Relaxed structures: P4/mbm Mo3B2(100) on Pnma YScO3(001)

5 cells of Mo3B2(100) on 2 of YScO3(001), with [010] along [100]; the film is strained by +0.4% and −4.9% in the plane and +1.6% along its normal. The learned potential PET-MAD placed the film on the substrate, for up to three pairs of terminations. DFT then relaxed up to 6 Å on each side of the interface, with the rest of the substrate held and the rest of the film rigid, and the same atoms of each slab alone.

The interface (40 B, 60 Mo, 84 O, 28 Sc and 28 Y atoms), relaxed in r2SCAN+rVV10:
240
Lattice="5.7148 0 0 0 15.7767 0 0 0 44.8" pbc="T T F"
O 2.092 0.181 7.018
O 2.09 3.762 7.014
O 2.092 8.069 7.018
O 2.09 11.65 7.014
O 0.326 5.915 7.283
O 0.326 13.804 7.283
Y 3.076 1.974 7.755
Sc 0.224 3.983 7.799
Y 2.609 5.918 7.786
Sc 0.224 7.848 7.804
Y 3.076 9.862 7.755
Sc 0.224 11.872 7.799
Y 2.609 13.807 7.786
Sc 0.224 15.736 7.804
O 5.346 1.972 8.05
O 5.346 9.86 8.05
O 4.062 4.486 8.871
O 4.067 7.343 8.873
O 4.062 12.374 8.871
O 4.067 15.231 8.873
O 1.082 4.363 9.561
O 1.086 7.458 9.561
O 1.082 12.252 9.561
O 1.086 15.346 9.561
O 2.532 1.971 9.829
O 2.532 9.86 9.829
Y 5.357 5.912 10.34
Y 5.357 13.8 10.34
Sc 2.9 3.961 10.506
Sc 2.902 7.87 10.507
Sc 2.9 11.849 10.506
Sc 2.902 15.758 10.507
Y 0.382 1.973 10.617
Y 0.382 9.862 10.617
O 3.196 5.916 11.208
O 3.196 13.805 11.208
O 4.611 0.572 11.546
O 4.612 3.376 11.545
O 4.611 8.46 11.546
O 4.612 11.264 11.545
O 1.756 0.532 12.178
O 1.756 3.413 12.178
O 1.756 8.42 12.178
O 1.756 11.301 12.178
O 0.326 5.916 12.502
O 0.326 13.805 12.502
Y 3.221 1.972 13.101
Y 3.221 9.86 13.101
Sc 0 0 13.204
Sc 0 3.944 13.204
Sc 0 7.888 13.204
Sc 0 11.832 13.204
Y 2.494 5.916 13.306
Y 2.494 13.805 13.306
O 5.389 1.972 13.906
O 5.389 9.86 13.906
O 3.959 4.476 14.229
O 3.959 7.357 14.229
O 3.959 12.364 14.229
O 3.959 15.245 14.229
O 1.102 4.476 14.887
O 1.102 7.357 14.887
O 1.102 12.364 14.887
O 1.102 15.245 14.887
O 2.531 1.972 15.21
O 2.531 9.86 15.21
Y 5.351 5.916 15.81
Y 5.351 13.805 15.81
Sc 2.857 0 15.912
Sc 2.857 3.944 15.912
Sc 2.857 7.888 15.912
Sc 2.857 11.832 15.912
Y 0.364 1.972 16.015
Y 0.364 9.86 16.015
O 3.183 5.916 16.614
O 3.183 13.805 16.614
O 4.613 0.532 16.938
O 4.613 3.413 16.938
O 4.613 8.42 16.938
O 4.613 11.301 16.938
O 1.756 0.532 17.595
O 1.756 3.413 17.595
O 1.756 8.42 17.595
O 1.756 11.301 17.595
O 0.326 5.916 17.918
O 0.326 13.805 17.918
Y 3.221 1.972 18.518
Y 3.221 9.86 18.518
Sc 0 0 18.621
Sc 0 3.944 18.621
Sc 0 7.888 18.621
Sc 0 11.832 18.621
Y 2.494 5.916 18.723
Y 2.494 13.805 18.723
O 5.389 1.972 19.323
O 5.389 9.86 19.323
O 3.959 4.476 19.646
O 3.959 7.357 19.646
O 3.959 12.364 19.646
O 3.959 15.245 19.646
O 1.155 4.477 20.276
O 1.155 7.356 20.277
O 1.18 12.356 20.277
O 1.179 15.253 20.276
O 2.564 1.968 20.673
O 2.564 9.865 20.674
Y 5.342 5.916 21.202
Y 5.358 13.805 21.172
Sc 2.901 0.002 21.391
Y 0.404 1.957 21.355
Sc 2.867 3.935 21.362
Sc 2.867 7.898 21.362
Y 0.404 9.874 21.354
Sc 2.901 11.831 21.392
O 4.84 0.296 22.074
O 4.776 3.583 22.085
O 3.151 5.917 22.087
O 4.775 8.25 22.085
O 4.841 11.537 22.073
O 3.203 13.804 22.098
O 1.699 3.396 23.106
O 1.698 8.439 23.105
O 1.844 0.509 23.209
O 1.848 11.327 23.214
O 0.305 5.917 23.409
O 0.409 13.805 23.368
Sc 5.548 3.883 23.845
Sc 5.547 7.95 23.844
Sc 5.624 11.876 23.843
Sc 5.622 15.733 23.844
Y 2.448 5.917 24.183
Y 2.522 13.802 24.215
O 4.985 1.855 24.484
O 4.983 9.981 24.487
Y 2.71 2.069 24.596
Y 2.71 9.759 24.602
O 3.786 4.277 24.773
O 3.784 7.559 24.772
O 4.062 12.425 25.032
O 4.056 15.187 25.025
Mo 4.881 1.157 26.478
Mo 4.877 10.699 26.478
Mo 4.683 13.812 26.479
Mo 4.619 4.511 26.602
Mo 4.621 7.335 26.604
B 2.721 1.203 27.231
B 2.718 10.649 27.233
B 2.641 13.814 27.314
B 2.607 4.339 27.418
B 2.606 7.513 27.417
Mo 0.942 12.22 27.617
Mo 0.942 15.407 27.616
Mo 0.945 2.799 27.669
Mo 0.919 5.926 27.695
Mo 0.947 9.051 27.67
Mo 3.877 2.757 28.487
Mo 3.877 9.094 28.485
Mo 3.852 12.241 28.528
Mo 3.853 15.387 28.526
Mo 3.827 5.926 28.603
B 5.493 13.814 28.838
B 5.494 1.189 28.875
B 5.483 4.346 28.918
B 5.484 7.505 28.918
B 5.494 10.662 28.874
Mo 1.989 1.195 29.535
Mo 1.989 10.655 29.535
Mo 1.974 4.338 29.62
Mo 1.974 7.513 29.62
Mo 1.984 13.814 29.561
B 4.199 1.192 30.266
B 4.192 4.326 30.3
B 4.192 7.525 30.3
B 4.199 10.659 30.265
B 4.206 13.814 30.268
Mo 0.124 12.229 30.642
Mo 0.124 15.399 30.642
Mo 0.113 2.754 30.653
Mo 0.105 5.926 30.671
Mo 0.112 9.097 30.653
Mo 2.959 2.756 31.575
Mo 2.958 5.925 31.602
Mo 2.959 9.095 31.575
Mo 2.961 12.234 31.565
Mo 2.961 15.393 31.564
B 1.331 1.185 31.947
B 1.331 10.666 31.947
B 1.33 13.814 31.947
B 1.329 4.343 31.961
B 1.329 7.508 31.961
Mo 4.828 1.193 32.634
Mo 4.828 4.348 32.634
Mo 4.828 7.503 32.634
Mo 4.828 10.659 32.634
Mo 4.828 13.814 32.634
B 2.618 1.192 33.316
B 2.618 4.348 33.316
B 2.618 7.503 33.316
B 2.618 10.658 33.316
B 2.618 13.814 33.316
Mo 0.972 2.77 33.665
Mo 0.972 5.925 33.665
Mo 0.972 9.081 33.665
Mo 0.972 12.236 33.665
Mo 0.972 15.391 33.665
Mo 3.858 2.77 34.592
Mo 3.858 5.926 34.592
Mo 3.858 9.081 34.592
Mo 3.858 12.236 34.592
Mo 3.858 15.392 34.592
B 5.496 1.192 35.069
B 5.496 4.347 35.069
B 5.496 7.503 35.069
B 5.496 10.658 35.069
B 5.496 13.813 35.069
Mo 1.988 1.19 35.654
Mo 1.988 4.346 35.654
Mo 1.988 7.501 35.654
Mo 1.988 10.656 35.654
Mo 1.988 13.812 35.654
B 4.183 1.19 36.366
B 4.183 4.345 36.366
B 4.183 7.5 36.366
B 4.183 10.656 36.366
B 4.183 13.811 36.366
Mo 0.065 2.77 36.812
Mo 0.065 5.925 36.812
Mo 0.065 9.081 36.812
Mo 0.065 12.236 36.812
Mo 0.065 15.391 36.812
Mo 2.934 2.768 37.536
Mo 2.934 5.923 37.536
Mo 2.934 9.079 37.536
Mo 2.934 12.234 37.536
Mo 2.934 15.39 37.536
B 1.405 1.193 37.826
B 1.405 4.348 37.826
B 1.405 7.503 37.826
B 1.405 10.659 37.826
B 1.405 13.814 37.826

The strained slab of P4/mbm Mo3B2(100) alone (40 B and 60 Mo atoms), relaxed in r2SCAN+rVV10:
100
Lattice="5.7148 0 0 0 15.7767 0 0 0 25.6" pbc="T T F"
Mo 4.714 1.191 7.158
Mo 4.714 4.358 7.158
Mo 4.714 7.504 7.158
Mo 4.715 10.665 7.158
Mo 4.714 13.82 7.158
B 2.639 1.196 7.91
B 2.64 4.352 7.91
B 2.64 7.507 7.911
B 2.639 10.662 7.91
B 2.64 13.818 7.911
Mo 0.914 2.774 8.245
Mo 0.914 5.929 8.247
Mo 0.914 9.085 8.245
Mo 0.914 12.24 8.246
Mo 0.914 15.396 8.247
Mo 3.835 2.774 9.099
Mo 3.835 5.929 9.098
Mo 3.835 9.086 9.098
Mo 3.835 12.239 9.098
Mo 3.835 15.396 9.098
B 5.462 1.197 9.464
B 5.462 4.351 9.464
B 5.462 7.508 9.464
B 5.462 10.662 9.465
B 5.462 13.817 9.465
Mo 1.953 1.197 10.162
Mo 1.953 4.352 10.162
Mo 1.953 7.508 10.162
Mo 1.953 10.662 10.161
Mo 1.953 13.818 10.162
B 4.164 1.197 10.858
B 4.164 4.352 10.858
B 4.164 7.508 10.858
B 4.165 10.662 10.858
B 4.164 13.818 10.858
Mo 0.076 2.774 11.227
Mo 0.076 5.93 11.227
Mo 0.076 9.085 11.227
Mo 0.076 12.24 11.227
Mo 0.076 15.396 11.227
Mo 2.935 2.774 12.149
Mo 2.935 5.93 12.149
Mo 2.935 9.085 12.149
Mo 2.935 12.24 12.149
Mo 2.935 15.396 12.149
B 1.299 1.196 12.534
B 1.299 4.352 12.534
B 1.299 7.507 12.534
B 1.299 10.662 12.534
B 1.299 13.818 12.534
Mo 4.8 1.197 13.215
Mo 4.8 4.352 13.215
Mo 4.8 7.507 13.215
Mo 4.8 10.663 13.215
Mo 4.8 13.818 13.215
B 2.59 1.197 13.896
B 2.59 4.352 13.896
B 2.59 7.507 13.896
B 2.59 10.663 13.896
B 2.59 13.818 13.896
Mo 0.944 2.774 14.246
Mo 0.944 5.93 14.246
Mo 0.944 9.085 14.246
Mo 0.944 12.24 14.246
Mo 0.944 15.396 14.246
Mo 3.83 2.774 15.173
Mo 3.83 5.93 15.173
Mo 3.83 9.085 15.173
Mo 3.83 12.24 15.173
Mo 3.83 15.396 15.173
B 5.468 1.196 15.65
B 5.468 4.352 15.65
B 5.468 7.507 15.65
B 5.468 10.662 15.65
B 5.468 13.818 15.65
Mo 1.96 1.194 16.234
Mo 1.96 4.35 16.234
Mo 1.96 7.505 16.234
Mo 1.96 10.661 16.234
Mo 1.96 13.816 16.234
B 4.155 1.194 16.947
B 4.155 4.349 16.947
B 4.155 7.505 16.947
B 4.155 10.66 16.947
B 4.155 13.815 16.947
Mo 0.037 2.774 17.393
Mo 0.037 5.929 17.393
Mo 0.037 9.085 17.393
Mo 0.037 12.24 17.393
Mo 0.037 15.395 17.393
Mo 2.907 2.772 18.117
Mo 2.907 5.928 18.117
Mo 2.907 9.083 18.117
Mo 2.907 12.238 18.117
Mo 2.907 15.394 18.117
B 1.377 1.197 18.407
B 1.377 4.352 18.407
B 1.377 7.508 18.407
B 1.377 10.663 18.407
B 1.377 13.818 18.407

The interface (40 B, 60 Mo, 84 O, 28 Sc and 28 Y atoms), relaxed in r2SCAN+rVV10:
240
Lattice="5.7148 0 0 0 15.7767 0 0 0 44.8" pbc="T T F"
O 2.092 0.181 7.27
O 2.09 3.762 7.266
O 2.092 8.069 7.27
O 2.09 11.65 7.266
O 0.326 5.915 7.535
O 0.326 13.804 7.535
Y 3.076 1.974 8.007
Y 2.609 5.918 8.038
Y 3.076 9.862 8.007
Y 2.609 13.807 8.038
Sc 0.224 3.983 8.051
Sc 0.224 7.848 8.056
Sc 0.224 11.872 8.051
Sc 0.224 15.736 8.056
O 5.346 1.972 8.302
O 5.346 9.86 8.302
O 4.062 4.486 9.123
O 4.067 7.343 9.125
O 4.062 12.374 9.123
O 4.067 15.231 9.125
O 1.082 4.363 9.813
O 1.086 7.458 9.813
O 1.082 12.252 9.813
O 1.086 15.346 9.813
O 2.532 1.971 10.081
O 2.532 9.86 10.081
Y 5.357 5.912 10.592
Y 5.357 13.8 10.592
Sc 2.9 3.961 10.758
Sc 2.902 7.87 10.759
Sc 2.9 11.849 10.758
Sc 2.902 15.758 10.759
Y 0.382 1.973 10.868
Y 0.382 9.862 10.868
O 3.196 5.916 11.459
O 3.196 13.805 11.459
O 4.611 0.572 11.798
O 4.612 3.376 11.797
O 4.611 8.46 11.798
O 4.612 11.264 11.797
O 1.756 0.532 12.43
O 1.756 3.413 12.43
O 1.756 8.42 12.43
O 1.756 11.301 12.43
O 0.326 5.916 12.754
O 0.326 13.805 12.754
Y 3.221 1.972 13.353
Y 3.221 9.86 13.353
Sc 0 0 13.456
Sc 0 3.944 13.456
Sc 0 7.888 13.456
Sc 0 11.832 13.456
Y 2.494 5.916 13.558
Y 2.494 13.805 13.558
O 5.389 1.972 14.158
O 5.389 9.86 14.158
O 3.959 4.476 14.481
O 3.959 7.357 14.481
O 3.959 12.364 14.481
O 3.959 15.245 14.481
O 1.102 4.476 15.139
O 1.102 7.357 15.139
O 1.102 12.364 15.139
O 1.102 15.245 15.139
O 2.531 1.972 15.462
O 2.531 9.86 15.462
Y 5.351 5.916 16.062
Y 5.351 13.805 16.062
Sc 2.857 0 16.164
Sc 2.857 3.944 16.164
Sc 2.857 7.888 16.164
Sc 2.857 11.832 16.164
Y 0.364 1.972 16.267
Y 0.364 9.86 16.267
O 3.183 5.916 16.866
O 3.183 13.805 16.866
O 4.613 0.532 17.189
O 4.613 3.413 17.189
O 4.613 8.42 17.189
O 4.613 11.301 17.189
O 1.756 0.532 17.847
O 1.756 3.413 17.847
O 1.756 8.42 17.847
O 1.756 11.301 17.847
O 0.326 5.916 18.171
O 0.326 13.805 18.171
Y 3.221 1.972 18.77
Y 3.221 9.86 18.77
Sc 0 0 18.873
Sc 0 3.944 18.873
Sc 0 7.888 18.873
Sc 0 11.832 18.873
Y 2.494 5.916 18.975
Y 2.494 13.805 18.975
O 5.389 1.972 19.575
O 5.389 9.86 19.575
O 3.959 4.476 19.898
O 3.959 7.357 19.898
O 3.959 12.364 19.898
O 3.959 15.245 19.898
O 1.176 4.477 20.509
O 1.155 7.374 20.541
O 1.16 12.349 20.541
O 1.177 15.245 20.509
O 2.557 1.973 20.924
O 2.558 9.862 20.957
Y 5.34 5.884 21.397
Y 5.343 13.836 21.398
Sc 2.891 0 21.624
Y 0.391 1.972 21.616
Sc 2.89 3.945 21.625
Sc 2.882 7.865 21.648
Y 0.384 9.857 21.612
Sc 2.887 11.856 21.65
O 4.806 0.329 22.329
O 4.805 3.616 22.328
O 3.213 5.91 22.378
O 4.778 8.254 22.406
O 4.792 11.474 22.403
O 3.216 13.812 22.378
O 1.839 0.497 23.4
O 1.839 3.45 23.401
O 1.826 8.36 23.45
O 0.424 5.875 23.492
O 1.851 11.375 23.474
O 0.43 13.848 23.492
Sc 5.657 0.02 24.101
Sc 5.654 3.926 24.101
Sc 5.675 7.738 24.066
Sc 5.686 11.982 24.068
Y 2.511 5.756 24.538
Y 2.516 13.963 24.536
O 5.201 1.973 24.579
Y 2.854 1.973 24.757
Y 2.803 9.846 24.758
O 5.113 9.871 24.864
O 3.929 4.197 25.294
O 3.929 15.53 25.294
O 4.169 7.096 25.445
O 4.202 12.667 25.462
Mo 5.532 1.973 26.613
Mo 5.367 5.218 26.673
Mo 5.374 8.515 26.68
Mo 5.374 11.214 26.683
Mo 5.362 14.499 26.667
B 1.244 0.315 26.836
B 1.246 3.629 26.836
B 1.232 6.762 26.93
B 1.237 12.963 26.935
B 1.358 9.863 27.095
Mo 3.451 0.335 27.376
Mo 3.452 3.612 27.377
Mo 3.437 6.845 27.476
Mo 3.439 12.884 27.481
Mo 3.459 9.866 27.73
B 5.693 0.387 28.209
B 5.694 3.56 28.21
B 5.676 6.77 28.244
B 5.679 12.956 28.249
B 0.014 9.862 28.434
Mo 1.666 1.974 28.628
Mo 1.645 5.155 28.599
Mo 1.642 14.572 28.597
Mo 1.62 8.262 28.719
Mo 1.62 11.463 28.722
Mo 4.441 1.973 29.429
Mo 4.437 5.134 29.458
Mo 4.436 14.592 29.457
Mo 4.441 8.248 29.581
Mo 4.442 11.477 29.583
B 2.836 0.406 29.888
B 2.836 3.542 29.888
B 2.83 6.681 29.942
B 2.831 13.044 29.943
B 2.838 9.862 30.009
Mo 0.621 3.541 30.549
Mo 0.621 0.408 30.55
Mo 0.61 6.665 30.614
Mo 0.61 13.061 30.616
Mo 0.621 9.861 30.656
B 4.127 0.408 31.232
B 4.127 3.54 31.231
B 4.115 6.677 31.281
B 4.122 9.862 31.308
B 4.116 13.048 31.282
Mo 2.466 1.974 31.678
Mo 2.463 5.108 31.673
Mo 2.462 8.259 31.699
Mo 2.462 11.465 31.699
Mo 2.463 14.617 31.672
Mo 5.34 1.974 32.587
Mo 5.34 5.129 32.587
Mo 5.34 8.285 32.587
Mo 5.34 11.44 32.587
Mo 5.34 14.595 32.587
B 1.261 0.397 32.986
B 1.261 3.552 32.986
B 1.261 6.707 32.986
B 1.261 9.863 32.986
B 1.261 13.018 32.986
Mo 3.469 0.396 33.622
Mo 3.469 3.551 33.622
Mo 3.469 6.706 33.622
Mo 3.469 9.862 33.622
Mo 3.469 13.017 33.622
B 5.694 0.397 34.321
B 5.694 3.552 34.321
B 5.694 6.707 34.321
B 5.694 9.863 34.321
B 5.694 13.018 34.321
Mo 1.582 1.974 34.756
Mo 1.582 5.13 34.756
Mo 1.582 8.285 34.756
Mo 1.582 11.44 34.756
Mo 1.582 14.596 34.756
Mo 4.487 1.975 35.557
Mo 4.487 5.131 35.557
Mo 4.487 8.286 35.557
Mo 4.487 11.441 35.557
Mo 4.487 14.597 35.557
B 2.809 0.396 35.959
B 2.809 3.552 35.959
B 2.809 6.707 35.959
B 2.809 9.862 35.959
B 2.809 13.018 35.959
Mo 0.617 0.394 36.823
Mo 0.617 3.549 36.823
Mo 0.617 6.704 36.823
Mo 0.617 9.86 36.823
Mo 0.617 13.015 36.823
B 4.105 0.397 37.181
B 4.105 3.552 37.181
B 4.105 6.707 37.181
B 4.105 9.863 37.181
B 4.105 13.018 37.181
Mo 2.609 1.974 37.558
Mo 2.609 5.129 37.558
Mo 2.609 8.284 37.558
Mo 2.609 11.44 37.558
Mo 2.609 14.595 37.558

The strained slab of P4/mbm Mo3B2(100) alone (40 B and 60 Mo atoms), relaxed in r2SCAN+rVV10:
100
Lattice="5.7148 0 0 0 15.7767 0 0 0 24" pbc="T T F"
Mo 5.41 1.976 6.576
Mo 5.41 5.131 6.576
Mo 5.41 8.287 6.576
Mo 5.41 11.442 6.576
Mo 5.41 14.597 6.576
B 1.233 0.399 6.936
B 1.233 3.554 6.936
B 1.233 6.709 6.936
B 1.233 9.864 6.936
B 1.233 13.02 6.936
Mo 3.445 0.399 7.237
Mo 3.445 3.554 7.237
Mo 3.445 6.709 7.237
Mo 3.445 9.865 7.237
Mo 3.445 13.02 7.237
B 5.664 0.399 8.171
B 5.664 3.554 8.171
B 5.664 6.709 8.171
B 5.664 9.864 8.171
B 5.664 13.02 8.171
Mo 1.644 1.976 8.588
Mo 1.644 5.131 8.588
Mo 1.644 8.287 8.588
Mo 1.644 11.442 8.588
Mo 1.644 14.598 8.588
Mo 4.415 1.976 9.349
Mo 4.415 5.132 9.349
Mo 4.415 8.287 9.349
Mo 4.415 11.442 9.349
Mo 4.415 14.598 9.349
B 2.824 0.399 9.816
B 2.824 3.554 9.816
B 2.824 6.709 9.816
B 2.824 9.865 9.816
B 2.824 13.02 9.816
Mo 0.597 0.399 10.482
Mo 0.597 3.554 10.482
Mo 0.597 6.709 10.482
Mo 0.597 9.865 10.482
Mo 0.597 13.02 10.482
B 4.109 0.399 11.141
B 4.109 3.554 11.141
B 4.109 6.709 11.141
B 4.109 9.865 11.141
B 4.109 13.02 11.141
Mo 2.463 1.977 11.577
Mo 2.463 5.132 11.577
Mo 2.463 8.287 11.577
Mo 2.463 11.443 11.577
Mo 2.463 14.598 11.577
Mo 5.33 1.976 12.465
Mo 5.33 5.132 12.465
Mo 5.33 8.287 12.465
Mo 5.33 11.442 12.465
Mo 5.33 14.598 12.465
B 1.252 0.399 12.864
B 1.252 3.554 12.864
B 1.252 6.71 12.864
B 1.252 9.865 12.864
B 1.252 13.02 12.864
Mo 3.46 0.398 13.5
Mo 3.46 3.553 13.5
Mo 3.46 6.709 13.5
Mo 3.46 9.864 13.5
Mo 3.46 13.019 13.5
B 5.684 0.399 14.199
B 5.684 3.554 14.199
B 5.684 6.71 14.199
B 5.684 9.865 14.199
B 5.684 13.02 14.199
Mo 1.573 1.977 14.634
Mo 1.573 5.132 14.634
Mo 1.573 8.287 14.634
Mo 1.573 11.443 14.634
Mo 1.573 14.598 14.634
Mo 4.477 1.978 15.434
Mo 4.477 5.133 15.434
Mo 4.477 8.288 15.434
Mo 4.477 11.444 15.434
Mo 4.477 14.599 15.434
B 2.8 0.398 15.836
B 2.8 3.554 15.836
B 2.8 6.709 15.836
B 2.8 9.864 15.836
B 2.8 13.02 15.836
Mo 0.607 0.396 16.701
Mo 0.607 3.551 16.701
Mo 0.607 6.707 16.701
Mo 0.607 9.862 16.701
Mo 0.607 13.017 16.701
B 4.096 0.399 17.059
B 4.096 3.554 17.059
B 4.096 6.71 17.059
B 4.096 9.865 17.059
B 4.096 13.02 17.059
Mo 2.599 1.976 17.436
Mo 2.599 5.131 17.436
Mo 2.599 8.287 17.436
Mo 2.599 11.442 17.436
Mo 2.599 14.598 17.436

The interface (40 B, 60 Mo, 84 O, 28 Sc and 28 Y atoms), relaxed in r2SCAN+rVV10:
240
Lattice="5.7148 0 0 0 15.7767 0 0 0 44.8" pbc="T T F"
O 2.092 0.181 7.096
O 2.09 3.762 7.092
O 2.092 8.069 7.096
O 2.09 11.65 7.092
O 0.326 5.915 7.361
O 0.326 13.804 7.361
Y 3.076 1.974 7.832
Y 3.076 9.862 7.832
Sc 0.224 3.983 7.876
Y 2.609 5.918 7.864
Sc 0.224 7.848 7.882
Sc 0.224 11.872 7.876
Y 2.609 13.807 7.864
Sc 0.224 15.736 7.882
O 5.346 1.972 8.128
O 5.346 9.86 8.128
O 4.062 4.486 8.949
O 4.062 12.374 8.949
O 4.067 7.343 8.951
O 4.067 15.231 8.951
O 1.082 4.363 9.639
O 1.086 7.458 9.639
O 1.082 12.252 9.639
O 1.086 15.346 9.639
O 2.532 1.971 9.907
O 2.532 9.86 9.907
Y 5.357 5.912 10.417
Y 5.357 13.8 10.417
Sc 2.9 3.961 10.584
Sc 2.902 7.87 10.584
Sc 2.9 11.849 10.584
Sc 2.902 15.758 10.584
Y 0.382 1.973 10.694
Y 0.382 9.862 10.694
O 3.196 5.916 11.285
O 3.196 13.805 11.285
O 4.611 0.572 11.624
O 4.612 3.376 11.623
O 4.611 8.46 11.624
O 4.612 11.264 11.623
O 1.756 0.532 12.256
O 1.756 3.413 12.256
O 1.756 8.42 12.256
O 1.756 11.301 12.256
O 0.326 5.916 12.579
O 0.326 13.805 12.579
Y 3.221 1.972 13.179
Y 3.221 9.86 13.179
Sc 0 0 13.281
Sc 0 3.944 13.281
Sc 0 7.888 13.281
Sc 0 11.832 13.281
Y 2.494 5.916 13.384
Y 2.494 13.805 13.384
O 5.389 1.972 13.983
O 5.389 9.86 13.983
O 3.959 4.476 14.307
O 3.959 7.357 14.307
O 3.959 12.364 14.307
O 3.959 15.245 14.307
O 1.102 4.476 14.965
O 1.102 7.357 14.965
O 1.102 12.364 14.965
O 1.102 15.245 14.965
O 2.531 1.972 15.288
O 2.531 9.86 15.288
Y 5.351 5.916 15.887
Y 5.351 13.805 15.887
Sc 2.857 0 15.99
Sc 2.857 3.944 15.99
Sc 2.857 7.888 15.99
Sc 2.857 11.832 15.99
Y 0.364 1.972 16.092
Y 0.364 9.86 16.092
O 3.183 5.916 16.692
O 3.183 13.805 16.692
O 4.613 0.532 17.015
O 4.613 3.413 17.015
O 4.613 8.42 17.015
O 4.613 11.301 17.015
O 1.756 0.532 17.673
O 1.756 3.413 17.673
O 1.756 8.42 17.673
O 1.756 11.301 17.673
O 0.326 5.916 17.996
O 0.326 13.805 17.996
Y 3.221 1.972 18.596
Y 3.221 9.86 18.596
Sc 0 0 18.698
Sc 0 3.944 18.698
Sc 0 7.888 18.698
Sc 0 11.832 18.698
Y 2.494 5.916 18.801
Y 2.494 13.805 18.801
O 5.389 1.972 19.4
O 5.389 9.86 19.4
O 3.959 4.476 19.724
O 3.959 7.357 19.724
O 3.959 12.364 19.724
O 3.959 15.245 19.724
O 1.16 7.347 20.35
O 1.158 12.376 20.347
O 1.146 4.457 20.361
O 1.143 15.263 20.363
O 2.563 1.971 20.727
O 2.545 9.86 20.752
Y 5.355 5.941 21.268
Y 5.353 13.778 21.266
Sc 2.895 0.018 21.416
Y 0.404 1.971 21.433
Sc 2.895 3.925 21.415
Sc 2.867 7.887 21.464
Y 0.364 9.855 21.479
Sc 2.863 11.83 21.455
O 3.188 5.882 22.147
O 3.187 13.834 22.143
O 4.762 8.205 22.217
O 4.751 11.499 22.219
O 4.761 0.426 22.279
O 4.767 3.522 22.272
O 1.759 0.477 23.16
O 1.762 3.452 23.162
O 1.695 8.442 23.18
O 1.685 11.305 23.171
O 0.393 5.899 23.411
O 0.372 13.813 23.416
Sc 5.642 4.011 23.964
Sc 5.558 7.88 24.019
Sc 5.544 11.83 24.017
Sc 5.639 15.704 23.966
Y 2.527 5.636 24.246
Y 2.522 14.053 24.238
Y 2.628 9.886 24.525
Y 2.694 1.96 24.587
O 4.822 9.845 24.565
O 3.834 0.056 24.94
O 3.839 3.854 24.936
O 0.274 1.965 25.037
O 3.985 7.017 24.987
O 3.944 12.635 24.993
B 0.764 1.944 26.375
B 0.719 5.083 26.458
B 0.807 8.23 26.477
B 0.805 11.432 26.475
B 0.712 14.576 26.457
Mo 4.938 9.83 26.727
Mo 4.722 0.228 26.821
Mo 4.73 3.652 26.813
Mo 4.856 6.72 26.769
Mo 4.848 12.939 26.777
Mo 1.965 0.361 27.64
Mo 1.969 3.518 27.646
Mo 2.017 6.674 27.632
Mo 2.102 9.827 27.6
Mo 2.014 12.984 27.629
B 3.605 1.941 27.978
B 3.626 5.117 28.007
B 3.683 8.257 28.001
B 3.68 11.399 28.003
B 3.623 14.54 28.009
Mo 0.094 1.937 28.635
Mo 0.136 5.1 28.694
Mo 0.164 8.267 28.685
Mo 0.164 11.39 28.682
Mo 0.135 14.555 28.695
B 2.34 1.938 29.327
B 2.387 8.258 29.332
B 2.386 11.398 29.332
B 2.368 5.1 29.354
B 2.366 14.555 29.354
Mo 3.99 0.371 29.769
Mo 3.992 3.507 29.768
Mo 4.008 6.671 29.765
Mo 4.021 9.828 29.764
Mo 4.007 12.984 29.766
Mo 1.149 0.368 30.669
Mo 1.15 3.511 30.668
Mo 1.164 6.671 30.676
Mo 1.159 9.828 30.693
Mo 1.164 12.984 30.677
B 5.223 1.939 31.038
B 5.226 5.091 31.053
B 5.232 8.249 31.051
B 5.232 11.407 31.051
B 5.226 14.565 31.053
Mo 3.008 1.94 31.736
Mo 3.008 5.095 31.736
Mo 3.008 8.25 31.736
Mo 3.008 11.406 31.736
Mo 3.008 14.561 31.736
B 0.798 1.938 32.415
B 0.798 5.094 32.415
B 0.798 8.249 32.415
B 0.798 11.405 32.415
B 0.798 14.56 32.415
Mo 4.877 0.362 32.786
Mo 4.877 3.517 32.786
Mo 4.877 6.673 32.786
Mo 4.877 9.828 32.786
Mo 4.877 12.983 32.786
Mo 2.021 0.361 33.706
Mo 2.021 3.517 33.706
Mo 2.021 6.672 33.706
Mo 2.021 9.827 33.706
Mo 2.021 12.983 33.706
B 3.648 1.939 34.088
B 3.648 5.094 34.088
B 3.648 8.249 34.088
B 3.648 11.405 34.088
B 3.648 14.56 34.088
Mo 0.15 1.939 34.767
Mo 0.15 5.095 34.767
Mo 0.15 8.25 34.767
Mo 0.15 11.405 34.767
Mo 0.15 14.561 34.767
B 2.321 1.936 35.489
B 2.321 5.092 35.489
B 2.321 8.247 35.489
B 2.321 11.402 35.489
B 2.321 14.558 35.489
Mo 3.956 0.359 35.859
Mo 3.956 3.514 35.859
Mo 3.956 6.67 35.859
Mo 3.956 9.825 35.859
Mo 3.956 12.98 35.859
Mo 1.133 0.36 36.704
Mo 1.133 3.515 36.704
Mo 1.133 6.671 36.704
Mo 1.133 9.826 36.704
Mo 1.133 12.981 36.704
B 5.192 1.935 37.051
B 5.192 5.09 37.051
B 5.192 8.245 37.051
B 5.192 11.401 37.051
B 5.192 14.556 37.051
Mo 3.125 1.945 37.754
Mo 3.125 5.1 37.754
Mo 3.125 8.255 37.754
Mo 3.125 11.411 37.754
Mo 3.125 14.566 37.754
